Relaxed structures from a DFT study of interstitial C near the interface of SiO2 on 4H-SiC(11-20)

They can include metastable forms and reference structures, such as a clean host or a free molecule. Learned potentials proposed many of the starting structures, and made any amorphous part.

A periodic cell (C81H4O57Si106, charge +2), relaxed in r2SCAN:
248
Lattice="10.6618 0 0 0 10.0772 0 0.455 0.5969 26.1351" pbc="T T T"
C 8.098 2.121 0.516
Si 2.805 0.17 0.61
C 2.822 2.086 0.583
C 6.416 9.524 0.608
Si 8.119 0.223 0.704
Si 4.567 5.196 0.708
C 4.548 7.085 0.658
C 10.045 7.226 0.736
Si 6.34 7.628 0.653
C 1.079 9.522 0.742
Si 1.017 2.641 0.761
Si 6.325 2.732 0.758
C 0.93 4.537 0.771
C 6.333 4.603 0.807
Si 9.915 5.356 0.772
Si 1.167 7.668 0.884
Si 9.016 2.735 2.124
Si 0.123 0.178 2.224
Si 5.45 0.16 2.154
Si 3.695 2.677 2.178
C 3.684 4.56 2.236
C 7.269 7.112 2.217
Si 3.72 7.72 2.243
Si 9.043 7.776 2.228
C 3.672 9.622 2.189
C 9.013 9.664 2.224
C 5.461 2.045 2.255
C 0.12 2.061 2.26
C 9.027 4.625 2.262
Si 1.908 5.169 2.278
Si 7.245 5.229 2.296
C 1.983 7.041 2.37
Si 2.806 0.176 3.743
C 2.797 2.066 3.739
C 8.136 2.094 3.717
C 6.357 9.621 3.72
Si 8.13 0.203 3.754
Si 1.013 2.687 3.787
Si 6.351 2.69 3.775
C 1.019 4.568 3.814
C 6.351 4.578 3.809
Si 4.577 5.207 3.774
Si 9.909 5.218 3.796
C 4.612 7.105 3.773
C 9.917 7.12 3.779
Si 1.038 7.725 3.821
Si 6.381 7.738 3.758
C 1.03 9.615 3.759
Si 0.139 0.176 5.306
Si 5.47 0.174 5.281
C 0.133 2.064 5.325
C 5.469 2.065 5.315
Si 3.689 2.69 5.286
Si 9.02 2.7 5.284
C 3.694 4.579 5.317
C 9.023 4.586 5.329
Si 1.917 5.21 5.33
Si 7.246 5.215 5.328
C 1.927 7.104 5.347
C 7.257 7.11 5.309
Si 3.705 7.73 5.304
Si 9.028 7.74 5.312
C 3.694 9.618 5.291
C 9.018 9.63 5.297
Si 2.807 0.174 6.834
Si 8.135 0.179 6.838
C 2.804 2.068 6.835
C 8.134 2.072 6.838
Si 6.356 2.693 6.848
Si 4.586 5.213 6.848
C 4.592 7.106 6.843
Si 6.366 7.734 6.841
C 1.028 9.622 6.848
C 6.359 9.621 6.832
Si 1.026 2.693 6.856
C 1.031 4.58 6.87
C 6.361 4.581 6.868
Si 9.918 5.217 6.853
C 9.92 7.112 6.854
Si 1.036 7.734 6.866
C 5.47 2.069 8.395
C 10.799 2.071 8.406
Si 3.692 2.692 8.37
Si 9.024 2.696 8.379
C 3.701 4.58 8.393
C 9.031 4.584 8.393
Si 1.926 5.215 8.395
Si 7.257 5.217 8.39
C 1.928 7.109 8.401
C 7.259 7.109 8.386
Si 3.704 7.732 8.373
Si 9.034 7.737 8.386
C 3.695 9.619 8.379
C 9.024 9.624 8.382
Si 5.47 10.252 8.374
Si 10.801 10.255 8.386
C 2.8 2.064 9.907
C 8.133 2.071 9.928
Si 1.026 2.696 9.942
Si 6.359 2.691 9.93
C 1.042 4.583 9.943
C 6.37 4.581 9.942
Si 4.596 5.213 9.92
Si 9.931 5.217 9.914
C 4.602 7.105 9.906
C 9.931 7.111 9.928
Si 1.043 7.738 9.929
Si 6.374 7.737 9.914
C 1.024 9.628 9.933
C 6.358 9.624 9.923
Si 2.802 10.249 9.915
Si 8.135 10.253 9.917
Si 3.685 2.685 11.427
Si 3.714 7.722 11.427
C 5.461 2.073 11.484
C 10.786 2.086 11.512
Si 9.017 2.694 11.46
C 3.714 4.568 11.469
C 9.047 4.585 11.461
Si 1.946 5.22 11.464
Si 7.278 5.222 11.451
C 1.941 7.111 11.465
C 7.29 7.115 11.461
Si 9.064 7.747 11.463
C 3.691 9.61 11.462
C 9.018 9.629 11.462
Si 5.455 10.255 11.455
Si 10.795 10.264 11.47
C 2.748 2.036 12.911
Si 9.984 5.244 12.95
C 4.659 7.048 12.912
C 8.101 2.052 13.008
Si 6.351 2.687 13.025
C 1.099 4.625 13.041
C 6.391 4.575 13.042
Si 4.612 5.179 12.997
C 9.965 7.12 13.018
Si 1.089 7.756 13.012
Si 6.386 7.751 12.964
C 1.01 9.625 13.009
C 6.316 9.642 13.006
Si 2.775 10.231 12.993
Si 8.101 10.229 12.994
Si 1.028 2.726 13.053
Si 3.569 2.592 14.418
Si 7.399 5.318 14.4
Si 3.869 7.697 14.411
Si 9.008 2.72 14.452
C 9.101 4.605 14.484
C 2.089 7.226 14.541
C 3.734 9.541 14.503
C 8.996 9.556 14.483
Si 10.717 10.213 14.513
C 10.75 2.029 14.587
C 5.37 2.085 14.559
C 3.701 4.517 14.568
Si 1.988 5.358 14.575
C 7.265 7.161 14.552
Si 9.055 7.704 14.559
Si 5.456 10.255 14.586
H 8.519 9.943 15.391
H 2.924 2.116 15.662
O 4.793 7.256 15.744
O 5.562 2.82 15.831
O 1.014 5.053 15.828
O 3.085 9.475 15.833
O 6.21 9.526 15.85
Si 10.078 5.31 15.941
O 9.725 6.912 15.877
O 0.578 9.474 15.867
O 0.392 2.408 15.987
O 8.498 2.358 15.982
Si 4.764 4.278 16.044
Si 6.295 7.898 16.012
Si 1.795 8.413 15.993
C 6.627 4.92 16.188
Si 9.756 2.775 16.965
O 9.713 4.398 17.235
O 7.2 4.898 17.203
O 1.643 7.608 17.369
O 4.18 4.568 17.488
O 6.91 7.562 17.461
O 9.728 2.033 18.357
Si 1.69 7.801 18.981
Si 7.11 8.194 18.97
O 8.561 8.921 18.996
Si 4.425 4.215 19.069
O 3.288 7.964 19.238
O 5.783 9.114 19.159
O 4.043 2.682 19.272
O 0.595 8.951 19.342
O 5.979 4.388 19.419
O 3.511 10.357 19.69
Si 9.27 2.117 19.912
O 1.305 6.507 19.881
Si 4.336 9.009 19.887
O 7.712 2.505 20.022
O 3.534 5.172 19.961
Si 9.804 9.228 20.02
O 7.133 7.128 20.169
Si 3.238 1.722 20.279
O 1.683 2.131 20.251
O 9.627 0.675 20.501
Si 6.832 3.71 20.631
O 10.081 3.21 20.767
Si 2.323 5.716 20.876
O 7.711 4.879 21.292
Si 0.903 3.019 21.355
O 9.709 8.391 21.387
O 4.579 8.633 21.433
O 1.545 4.486 21.548
Si 7.136 6.353 21.595
O 3.688 1.785 21.822
O 5.816 3.205 21.753
O 2.97 6.63 22.046
O 5.614 6.324 22.162
Si 4.382 7.351 22.4
Si 4.988 2.19 22.675
O 8.078 6.997 22.739
O 0.974 2.269 22.8
Si 8.972 8.34 22.819
O 5.877 0.896 22.99
O 7.987 9.574 23.134
Si 7.179 0.656 23.915
O 8.058 2.025 23.922
O 4.415 7.878 23.921
O 4.545 2.9 24.044
O 10.123 8.265 23.966
O 10.034 3.773 24.055
Si 0.847 3.119 24.17
O 2.219 4 24.342
O 7.582 4.564 24.427
Si 8.631 3.303 24.732
Si 3.638 3.667 25.117
Si 3.961 8.354 25.379
Si 10.294 8.971 25.399
O 6.474 10.469 25.382
O 4.309 5.099 25.529
Si 7.763 5.799 25.491
O 7.447 7.425 25.461
O 0.967 9.958 25.534
O 3.867 9.994 25.476
O 9.157 10.12 25.524
O 0.749 2.445 25.645
H 6.009 2.881 25.735
O 9.372 5.657 25.673
O 2.469 7.749 25.704
H 1.911 5.529 26.034

A periodic cell (C81H4O57Si106, charge +4), relaxed in r2SCAN:
248
Lattice="10.6618 0 0 0 10.0772 0 0.455 0.5969 26.1351" pbc="T T T"
C 8.088 2.128 0.501
Si 2.8 0.19 0.585
C 2.811 2.102 0.562
C 4.531 7.095 0.639
Si 6.323 7.625 0.634
C 6.404 9.538 0.58
Si 8.115 0.235 0.689
Si 1.004 2.649 0.729
Si 6.314 2.737 0.733
Si 4.553 5.202 0.682
C 10.027 7.231 0.732
C 1.062 9.54 0.716
C 0.916 4.547 0.756
C 6.319 4.609 0.784
Si 9.898 5.358 0.753
Si 1.147 7.655 0.872
Si 5.431 0.169 2.14
Si 8.997 2.738 2.106
Si 0.101 0.181 2.229
C 0.109 2.066 2.24
C 5.446 2.057 2.238
Si 3.676 2.687 2.155
C 3.67 4.575 2.22
C 9.013 4.631 2.248
C 7.253 7.122 2.205
Si 3.709 7.729 2.224
Si 9.026 7.78 2.223
C 3.655 9.633 2.174
C 8.998 9.67 2.216
Si 1.889 5.174 2.261
Si 7.225 5.232 2.275
C 1.97 7.057 2.363
Si 2.793 0.186 3.733
Si 8.112 0.212 3.749
C 2.784 2.078 3.725
C 8.123 2.102 3.705
Si 6.363 7.745 3.749
C 6.341 9.63 3.704
Si 0.999 2.695 3.773
Si 6.334 2.699 3.76
C 1.003 4.578 3.803
C 6.336 4.587 3.795
Si 4.558 5.218 3.761
Si 9.891 5.227 3.788
C 4.595 7.115 3.761
C 9.9 7.127 3.772
Si 1.021 7.733 3.817
C 1.015 9.623 3.751
Si 0.121 0.187 5.305
Si 5.453 0.183 5.275
C 0.118 2.074 5.314
C 5.454 2.074 5.303
Si 3.672 2.702 5.275
Si 9.003 2.711 5.275
C 3.677 4.589 5.306
C 9.006 4.594 5.322
Si 1.901 5.221 5.325
Si 7.228 5.226 5.318
C 1.911 7.113 5.341
C 7.239 7.119 5.299
Si 3.689 7.74 5.297
Si 9.011 7.748 5.307
C 3.678 9.628 5.281
C 9.002 9.639 5.287
Si 2.791 0.185 6.83
Si 8.118 0.19 6.835
C 2.788 2.078 6.824
C 8.119 2.081 6.83
Si 1.009 2.706 6.849
Si 6.341 2.706 6.839
Si 4.567 5.226 6.842
C 4.574 7.117 6.836
C 9.903 7.122 6.845
Si 6.348 7.745 6.834
C 1.012 9.632 6.841
C 6.343 9.632 6.821
C 1.013 4.591 6.866
C 6.343 4.591 6.858
Si 9.901 5.23 6.852
Si 1.019 7.745 6.862
Si 10.784 0.191 8.385
C 5.451 2.079 8.387
C 10.781 2.082 8.4
Si 3.673 2.706 8.362
Si 9.008 2.71 8.373
C 3.682 4.592 8.387
C 9.011 4.595 8.393
Si 1.908 5.229 8.397
Si 7.238 5.231 8.385
C 1.911 7.121 8.396
C 7.241 7.121 8.374
Si 3.686 7.744 8.371
Si 9.016 7.749 8.379
C 3.678 9.631 8.372
C 9.007 9.636 8.373
Si 5.453 10.263 8.371
C 2.781 2.077 9.9
C 8.115 2.084 9.926
Si 1.007 2.713 9.939
Si 6.343 2.711 9.919
C 1.022 4.597 9.947
C 6.352 4.594 9.934
Si 4.576 5.228 9.918
Si 9.913 5.235 9.919
C 4.583 7.117 9.901
C 9.915 7.124 9.914
Si 6.357 7.747 9.908
Si 1.026 7.751 9.928
C 1.009 9.641 9.927
C 6.342 9.636 9.915
Si 2.786 10.262 9.913
Si 8.117 10.267 9.912
Si 3.662 2.706 11.419
C 7.273 7.124 11.442
Si 3.698 7.735 11.43
Si 9.043 7.759 11.446
C 9.004 9.646 11.449
C 5.437 2.082 11.479
C 10.768 2.102 11.518
Si 8.999 2.717 11.456
C 3.691 4.584 11.466
C 9.026 4.599 11.47
Si 1.926 5.237 11.477
Si 7.252 5.233 11.456
C 1.925 7.126 11.462
C 3.675 9.624 11.457
Si 5.438 10.265 11.452
Si 10.781 10.278 11.469
C 2.74 2.057 12.916
C 4.642 7.065 12.912
C 8.075 2.075 13.02
Si 6.327 2.718 12.997
C 6.369 4.587 13.029
Si 4.592 5.187 13.004
Si 9.954 5.263 12.972
C 9.949 7.14 12.992
Si 1.075 7.766 13.013
Si 6.382 7.755 12.956
C 1.003 9.64 13.005
C 6.307 9.649 12.989
Si 2.769 10.254 12.988
Si 8.083 10.255 12.98
Si 1.018 2.755 13.055
C 1.08 4.649 13.067
Si 3.54 2.635 14.437
Si 3.871 7.688 14.43
Si 8.983 2.755 14.467
C 9.031 4.634 14.521
Si 7.275 5.328 14.506
C 7.259 7.179 14.509
Si 9.005 7.762 14.49
C 3.712 9.561 14.511
C 8.983 9.601 14.456
Si 10.704 10.232 14.5
C 5.352 2.037 14.631
C 10.728 2.053 14.579
C 3.728 4.517 14.606
Si 2 5.352 14.619
C 2.075 7.238 14.552
Si 5.494 10.209 14.6
H 8.492 9.956 15.369
H 2.884 2.097 15.647
O 9.758 7.037 15.799
O 4.768 7.27 15.757
O 3.067 9.518 15.806
O 5.528 2.702 15.851
O 6.447 4.992 15.875
O 0.951 5.054 15.86
Si 10.041 5.446 15.856
O 0.569 9.522 15.866
O 6.221 9.464 15.859
O 8.471 2.316 15.996
O 0.382 2.396 16.002
Si 4.978 4.32 16.018
Si 6.312 7.816 16.016
Si 1.775 8.446 15.994
Si 9.737 2.545 16.993
O 4.335 4.593 17.44
O 6.979 7.443 17.438
O 1.639 7.626 17.354
C 9.525 4.495 17.479
O 9.72 1.849 18.395
O 9.104 4.895 18.501
Si 7.177 8.08 18.95
Si 4.545 4.25 19.016
Si 1.735 7.778 18.973
O 8.625 8.824 18.987
O 5.865 9.013 19.12
O 3.315 8.008 19.203
O 3.966 2.79 19.272
O 6.124 4.274 19.331
O 0.636 8.898 19.387
O 3.738 10.405 19.603
O 1.399 6.428 19.808
Si 4.421 8.991 19.848
O 3.762 5.307 19.915
Si 9.303 2.008 19.984
Si 9.835 9.137 20.044
O 7.76 2.404 20.117
Si 3.29 1.703 20.233
O 1.694 1.935 20.228
O 7.19 7.043 20.177
O 9.652 0.572 20.575
Si 6.874 3.652 20.632
O 10.165 3.145 20.72
Si 2.458 5.674 20.797
Si 0.997 2.932 21.293
O 7.731 4.813 21.337
O 1.743 4.357 21.38
O 9.715 8.284 21.398
O 4.615 8.606 21.402
Si 7.157 6.293 21.615
O 5.793 3.194 21.716
O 3.687 1.757 21.797
O 2.993 6.595 22.022
O 5.635 6.3 22.181
Si 4.399 7.331 22.373
Si 4.978 2.179 22.646
O 1.004 2.267 22.782
O 8.079 6.943 22.783
Si 8.969 8.289 22.821
O 5.876 0.89 22.974
O 7.99 9.538 23.131
Si 7.181 0.637 23.878
O 8.062 2.002 23.915
O 4.399 7.879 23.897
O 4.532 2.892 24.021
O 10.026 3.771 24.023
O 10.124 8.246 23.972
Si 0.843 3.127 24.133
O 2.203 4.024 24.325
O 7.567 4.549 24.416
Si 8.627 3.298 24.699
Si 3.627 3.679 25.076
Si 3.945 8.359 25.346
Si 10.271 8.958 25.392
O 6.469 10.451 25.364
O 4.299 5.106 25.507
Si 7.753 5.801 25.457
O 7.439 7.43 25.452
O 0.957 9.964 25.546
O 3.851 10 25.461
O 9.164 10.13 25.518
O 0.742 2.451 25.616
H 5.997 2.857 25.718
O 9.361 5.662 25.653
O 2.449 7.763 25.691
H 1.896 5.536 26.016

A periodic cell (C81H4O57Si106), relaxed in r2SCAN:
248
Lattice="10.6618 0 0 0 10.0772 0 0.455 0.5969 26.1351" pbc="T T T"
C 8.102 2.13 0.529
Si 2.807 0.174 0.622
C 2.826 2.096 0.584
C 6.418 9.538 0.627
Si 8.12 0.229 0.719
Si 4.573 5.209 0.727
C 4.553 7.096 0.664
C 10.053 7.237 0.734
Si 6.344 7.641 0.661
Si 1.019 2.644 0.76
Si 6.33 2.74 0.771
C 0.931 4.542 0.78
C 6.335 4.612 0.821
Si 9.921 5.368 0.784
C 1.091 9.527 0.758
Si 1.178 7.682 0.883
Si 9.021 2.738 2.134
Si 0.128 0.179 2.223
Si 5.451 0.158 2.169
Si 3.699 2.678 2.183
C 3.686 4.561 2.246
C 7.273 7.118 2.222
Si 9.05 7.78 2.228
C 3.677 9.627 2.199
C 9.017 9.666 2.234
C 5.462 2.046 2.261
C 0.121 2.063 2.258
C 9.029 4.629 2.271
Si 1.912 5.17 2.287
Si 7.251 5.233 2.308
Si 3.721 7.723 2.251
C 1.984 7.04 2.37
Si 2.803 0.169 3.748
C 2.796 2.061 3.741
C 8.136 2.09 3.722
C 6.36 9.617 3.732
Si 8.131 0.196 3.76
Si 1.014 2.681 3.789
Si 6.354 2.684 3.782
C 1.019 4.562 3.82
C 6.352 4.574 3.816
Si 4.58 5.201 3.784
Si 9.913 5.214 3.806
C 4.614 7.101 3.778
C 9.918 7.116 3.784
Si 1.039 7.72 3.822
Si 6.383 7.734 3.765
C 1.031 9.61 3.764
Si 0.137 0.162 5.306
Si 5.468 0.161 5.286
C 0.132 2.053 5.322
C 5.467 2.054 5.317
Si 3.688 2.677 5.291
Si 9.02 2.687 5.29
C 3.691 4.567 5.322
C 9.022 4.574 5.335
Si 1.917 5.197 5.339
Si 7.246 5.202 5.337
C 1.926 7.092 5.349
C 7.257 7.098 5.313
Si 3.703 7.718 5.31
Si 9.028 7.728 5.316
C 3.692 9.607 5.294
C 9.018 9.618 5.303
Si 8.132 0.159 6.84
C 2.8 2.049 6.834
C 8.13 2.054 6.837
C 4.589 7.087 6.847
Si 6.364 7.715 6.845
C 1.025 9.602 6.849
C 6.356 9.603 6.835
Si 2.803 10.231 6.836
Si 1.022 2.673 6.856
Si 6.353 2.674 6.854
C 1.027 4.561 6.876
C 6.358 4.563 6.871
Si 4.583 5.192 6.857
Si 9.915 5.196 6.865
C 9.918 7.093 6.858
Si 1.033 7.713 6.87
C 5.464 2.043 8.395
C 10.793 2.044 8.398
Si 3.687 2.665 8.374
Si 9.018 2.669 8.381
C 3.695 4.554 8.396
C 9.026 4.558 8.402
Si 1.92 5.186 8.408
Si 7.25 5.189 8.401
C 1.923 7.082 8.405
C 7.254 7.084 8.386
Si 3.7 7.704 8.381
Si 9.029 7.709 8.392
C 3.689 9.592 8.38
C 9.019 9.598 8.382
Si 5.465 10.225 8.378
Si 10.796 10.227 8.385
C 2.793 2.031 9.904
C 8.124 2.038 9.921
Si 1.02 2.661 9.936
Si 6.349 2.66 9.937
C 6.365 4.55 9.943
Si 4.588 5.177 9.932
Si 9.921 5.182 9.934
C 4.594 7.071 9.91
C 9.925 7.076 9.932
Si 1.037 7.7 9.938
Si 6.369 7.701 9.919
C 1.018 9.591 9.927
C 6.35 9.591 9.921
Si 2.796 10.214 9.918
Si 8.127 10.218 9.917
C 1.034 4.549 9.953
Si 3.678 2.646 11.433
Si 3.708 7.679 11.441
C 5.451 2.034 11.482
C 10.778 2.043 11.489
Si 9.007 2.655 11.453
C 3.701 4.529 11.472
C 9.037 4.544 11.477
Si 1.935 5.177 11.489
Si 7.257 5.176 11.476
C 1.933 7.066 11.474
C 7.279 7.072 11.454
Si 9.051 7.699 11.47
C 3.682 9.569 11.46
C 9.01 9.586 11.457
Si 5.446 10.218 11.457
Si 10.788 10.218 11.462
C 2.748 1.994 12.912
C 4.644 7.002 12.923
C 8.083 2.006 12.982
Si 1.036 2.681 13.016
Si 6.33 2.651 13.04
C 6.381 4.535 13.035
Si 4.595 5.124 13.019
Si 9.954 5.187 12.992
C 9.955 7.067 13.027
Si 1.081 7.692 13.03
Si 6.38 7.702 12.966
C 1.008 9.563 12.99
C 6.301 9.593 12.993
Si 2.77 10.19 12.995
Si 8.079 10.183 12.985
C 1.084 4.58 13.073
Si 3.573 2.553 14.443
Si 8.992 2.67 14.408
Si 3.856 7.64 14.434
C 10.736 1.972 14.484
C 9.032 4.547 14.53
Si 7.273 5.261 14.519
C 7.26 7.118 14.514
Si 9.012 7.658 14.542
C 3.713 9.483 14.501
C 8.987 9.51 14.464
Si 10.702 10.154 14.464
C 5.362 2.003 14.569
C 3.723 4.455 14.604
Si 1.992 5.278 14.636
C 2.067 7.16 14.579
Si 5.445 10.185 14.589
H 8.51 9.893 15.373
H 2.893 2.025 15.638
O 4.773 7.231 15.76
O 3.063 9.441 15.835
O 6.209 9.438 15.836
O 0.562 9.454 15.839
O 8.518 2.191 15.927
O 0.447 2.346 15.873
O 5.484 2.656 15.883
O 0.946 4.988 15.883
O 6.441 4.961 15.888
Si 10.017 5.27 15.924
O 9.682 6.859 15.89
Si 4.985 4.245 16.01
Si 6.31 7.794 16
Si 1.774 8.386 16.01
Si 9.819 2.461 16.859
O 9.665 4.178 17.302
O 4.323 4.614 17.412
O 7.01 7.477 17.423
O 1.58 7.635 17.414
O 9.891 1.732 18.23
C 9.165 4.32 18.638
Si 7.169 8.156 18.918
Si 4.489 4.435 19.008
Si 1.585 7.95 19.018
O 8.505 9.066 18.979
O 5.77 8.953 19.069
O 3.134 8.303 19.274
O 0.491 9.095 19.315
O 3.878 3.024 19.4
O 6.044 4.486 19.394
O 3.952 0.554 19.632
Si 9.291 2.462 19.66
O 3.673 5.583 19.768
O 1.307 6.641 19.948
Si 4.383 9.117 19.861
O 7.689 2.543 20.041
Si 9.722 9.517 19.997
O 7.267 7.134 20.151
Si 3.308 1.835 20.295
O 1.703 1.956 20.269
O 9.573 0.966 20.428
Si 6.837 3.765 20.621
O 10.225 3.366 20.678
Si 2.435 5.814 20.788
Si 1.001 3.021 21.274
O 1.842 4.418 21.328
O 7.716 4.884 21.369
O 4.582 8.713 21.413
O 9.666 8.668 21.376
Si 7.221 6.394 21.583
O 5.772 3.275 21.718
O 3.668 1.845 21.869
O 3.041 6.651 22.044
O 5.698 6.443 22.156
Si 4.431 7.423 22.379
Si 4.989 2.263 22.675
O 8.197 7.033 22.702
O 1 2.367 22.768
Si 8.987 8.438 22.803
O 5.872 0.97 23.005
O 7.92 9.572 23.206
Si 7.156 0.698 23.941
O 8.069 2.043 23.944
O 4.434 7.929 23.913
O 10.147 8.34 23.943
O 4.568 2.969 24.055
O 10.036 3.805 24.068
Si 0.854 3.165 24.156
O 2.223 4.05 24.347
O 7.584 4.579 24.442
Si 8.639 3.322 24.747
Si 3.637 3.701 25.126
Si 3.97 8.367 25.379
Si 10.311 9.001 25.396
O 6.459 10.519 25.413
O 4.304 5.131 25.548
Si 7.764 5.811 25.506
O 7.444 7.433 25.466
O 0.983 9.967 25.531
O 3.874 10.005 25.487
O 9.162 10.135 25.541
O 0.766 2.464 25.624
H 6.011 2.903 25.747
O 9.372 5.67 25.689
O 2.483 7.753 25.704
H 1.912 5.541 26.046

A periodic cell (C81H4O57Si106, charge -2), relaxed in r2SCAN:
248
Lattice="10.6618 0 0 0 10.0772 0 0.455 0.5969 26.1351" pbc="T T T"
C 8.1 2.129 0.52
Si 2.807 0.173 0.62
C 2.827 2.092 0.582
C 4.553 7.093 0.64
C 6.422 9.536 0.633
Si 8.124 0.229 0.715
Si 4.573 5.201 0.7
C 10.05 7.239 0.715
Si 6.346 7.638 0.651
C 1.087 9.528 0.748
Si 1.023 2.65 0.765
Si 6.331 2.743 0.76
C 0.939 4.548 0.775
C 6.342 4.615 0.806
Si 9.927 5.369 0.772
Si 1.173 7.685 0.875
Si 9.027 2.745 2.13
Si 0.133 0.189 2.217
Si 5.459 0.163 2.171
Si 3.704 2.683 2.177
C 3.694 4.568 2.229
C 7.278 7.124 2.21
Si 3.728 7.727 2.236
Si 9.056 7.788 2.216
C 3.684 9.631 2.19
C 9.024 9.674 2.227
C 0.127 2.073 2.262
C 5.469 2.053 2.252
C 9.036 4.637 2.259
Si 1.92 5.179 2.28
Si 7.257 5.24 2.298
C 1.989 7.05 2.358
Si 2.815 0.182 3.744
C 2.807 2.075 3.735
C 8.146 2.104 3.716
C 6.371 9.631 3.726
Si 8.142 0.21 3.757
Si 1.024 2.695 3.792
Si 6.364 2.697 3.778
C 1.031 4.577 3.811
C 6.363 4.588 3.805
Si 4.591 5.214 3.773
Si 9.924 5.228 3.799
C 4.625 7.114 3.76
C 9.929 7.13 3.766
Si 1.05 7.734 3.814
Si 6.394 7.746 3.758
C 1.042 9.624 3.754
Si 0.153 0.182 5.304
Si 5.484 0.181 5.287
C 0.147 2.074 5.321
C 5.482 2.075 5.311
Si 3.702 2.697 5.291
Si 9.035 2.708 5.292
C 3.707 4.588 5.309
C 9.038 4.595 5.325
Si 1.931 5.217 5.336
Si 7.261 5.222 5.333
C 1.941 7.113 5.333
C 7.272 7.118 5.297
Si 3.719 7.738 5.301
Si 9.044 7.748 5.307
C 3.708 9.627 5.283
C 9.033 9.64 5.291
Si 2.823 0.181 6.835
Si 8.152 0.187 6.839
C 2.819 2.076 6.828
C 8.15 2.082 6.833
C 4.61 7.114 6.827
C 9.938 7.12 6.836
Si 6.384 7.741 6.84
C 1.045 9.629 6.837
C 6.376 9.63 6.824
Si 1.04 2.699 6.864
Si 6.373 2.7 6.858
C 1.047 4.588 6.867
C 6.378 4.59 6.862
Si 4.602 5.218 6.854
Si 9.933 5.223 6.866
Si 1.054 7.74 6.862
C 0.155 2.079 8.399
C 5.488 2.077 8.39
Si 3.709 2.697 8.38
Si 9.041 2.704 8.393
C 3.719 4.586 8.386
C 9.051 4.593 8.397
Si 1.942 5.218 8.41
Si 7.275 5.221 8.404
C 1.949 7.114 8.382
C 7.28 7.117 8.367
Si 3.725 7.736 8.371
Si 9.055 7.743 8.38
C 3.714 9.625 8.365
C 9.043 9.633 8.367
Si 0.158 10.262 8.387
Si 5.49 10.259 8.38
C 2.821 2.07 9.899
C 8.155 2.083 9.923
Si 6.38 2.7 9.949
C 1.062 4.587 9.944
C 6.394 4.59 9.939
Si 4.617 5.214 9.935
Si 9.948 5.222 9.948
C 4.626 7.108 9.883
C 9.957 7.117 9.897
Si 1.067 7.74 9.926
Si 6.4 7.74 9.913
C 1.048 9.632 9.912
C 6.379 9.631 9.907
Si 2.825 10.254 9.918
Si 8.157 10.265 9.917
Si 1.044 2.7 9.96
Si 3.707 2.689 11.444
C 1.97 7.109 11.437
C 7.32 7.117 11.425
Si 3.743 7.721 11.423
Si 9.09 7.749 11.445
C 3.718 9.612 11.443
C 9.043 9.64 11.434
C 5.486 2.081 11.484
C 10.812 2.091 11.503
Si 9.041 2.709 11.49
C 3.733 4.571 11.464
C 9.076 4.594 11.486
Si 1.96 5.216 11.497
Si 7.3 5.218 11.488
Si 5.481 10.266 11.46
Si 10.819 10.271 11.466
C 2.773 2.043 12.907
C 4.703 7.042 12.874
C 8.143 2.09 13.008
C 6.429 4.585 13.039
Si 4.646 5.165 13.02
C 9.994 7.12 12.953
Si 1.111 7.746 12.998
Si 6.436 7.749 12.952
C 1.04 9.62 12.972
C 6.354 9.644 12.975
Si 2.797 10.24 12.988
Si 8.129 10.273 12.982
Si 1.045 2.727 13.085
Si 6.393 2.703 13.059
C 1.114 4.625 13.063
Si 9.98 5.237 13.056
Si 3.606 2.596 14.44
Si 3.898 7.681 14.371
C 9.029 9.572 14.414
Si 9.037 2.77 14.545
Si 7.353 5.304 14.548
C 2.13 7.194 14.484
C 7.318 7.166 14.488
Si 9.079 7.74 14.47
C 3.77 9.523 14.462
Si 10.738 10.229 14.489
C 5.396 2.043 14.568
C 10.771 2.036 14.582
C 3.764 4.498 14.588
C 9.098 4.653 14.616
Si 2.025 5.32 14.624
Si 5.496 10.226 14.576
H 8.561 9.923 15.342
H 2.893 2.076 15.621
O 9.885 7.076 15.722
O 4.804 7.244 15.688
O 3.157 9.437 15.803
O 0.677 9.452 15.775
O 6.234 9.454 15.824
O 8.412 2.218 15.926
O 5.484 2.689 15.886
O 1.045 5.039 15.88
O 6.442 5.018 15.877
Si 6.335 7.806 15.949
Si 1.856 8.375 15.94
O 0.329 2.381 15.986
Si 5.006 4.281 16.005
Si 10.132 5.473 16.171
Si 9.68 1.657 16.992
O 1.766 7.525 17.266
O 4.339 4.577 17.434
O 6.965 7.421 17.389
C 10.199 6.073 18.129
O 9.626 2.814 18.246
Si 1.191 7.361 18.817
O 9.313 5.952 18.919
Si 6.891 8.044 18.899
O 5.384 8.633 18.931
Si 4.488 4.236 19.002
O 10.844 8.621 19.121
O 8.135 9.056 19.091
O 3.952 2.751 19.284
O 6.05 4.307 19.385
O 2.74 7.914 19.411
O 3.596 10.327 19.533
Si 9.339 2.335 19.749
Si 4.001 8.793 19.768
Si 9.575 9.301 19.817
O 3.666 5.284 19.893
O 9.744 0.803 20.018
O 1.187 6.232 20.067
Si 3.249 1.636 20.194
O 7.78 2.489 20.18
O 7.011 7.052 20.164
O 1.664 1.9 20.27
Si 6.846 3.693 20.651
O 10.178 3.214 20.837
Si 2.415 5.606 20.878
O 4.423 8.545 21.335
O 9.568 8.735 21.349
Si 0.994 2.888 21.352
O 7.676 4.858 21.382
O 1.879 4.222 21.534
Si 7.139 6.354 21.598
O 5.768 3.207 21.744
O 3.706 1.664 21.753
O 3.013 6.464 22.133
O 5.664 6.375 22.282
Si 4.357 7.328 22.383
Si 4.941 2.171 22.627
O 8.165 7.022 22.666
O 1 2.193 22.848
Si 8.948 8.428 22.772
O 5.837 0.905 23.025
O 7.89 9.544 23.25
O 8.033 2.03 23.937
O 4.381 7.941 23.889
O 10.123 8.339 23.915
Si 7.126 0.68 23.951
O 4.472 2.884 24
O 10.036 3.752 24.052
Si 0.846 3.091 24.171
O 2.187 4.015 24.374
O 7.593 4.573 24.431
Si 8.63 3.303 24.73
Si 3.624 3.667 25.103
Si 3.957 8.369 25.36
Si 10.307 8.999 25.367
O 6.446 10.531 25.434
O 4.318 5.091 25.521
Si 7.776 5.807 25.492
O 7.457 7.429 25.46
O 0.984 9.963 25.515
O 3.866 10.006 25.482
O 9.165 10.139 25.536
O 0.741 2.446 25.664
H 6.006 2.92 25.73
O 9.386 5.661 25.672
O 2.475 7.75 25.701
H 1.919 5.536 26.037
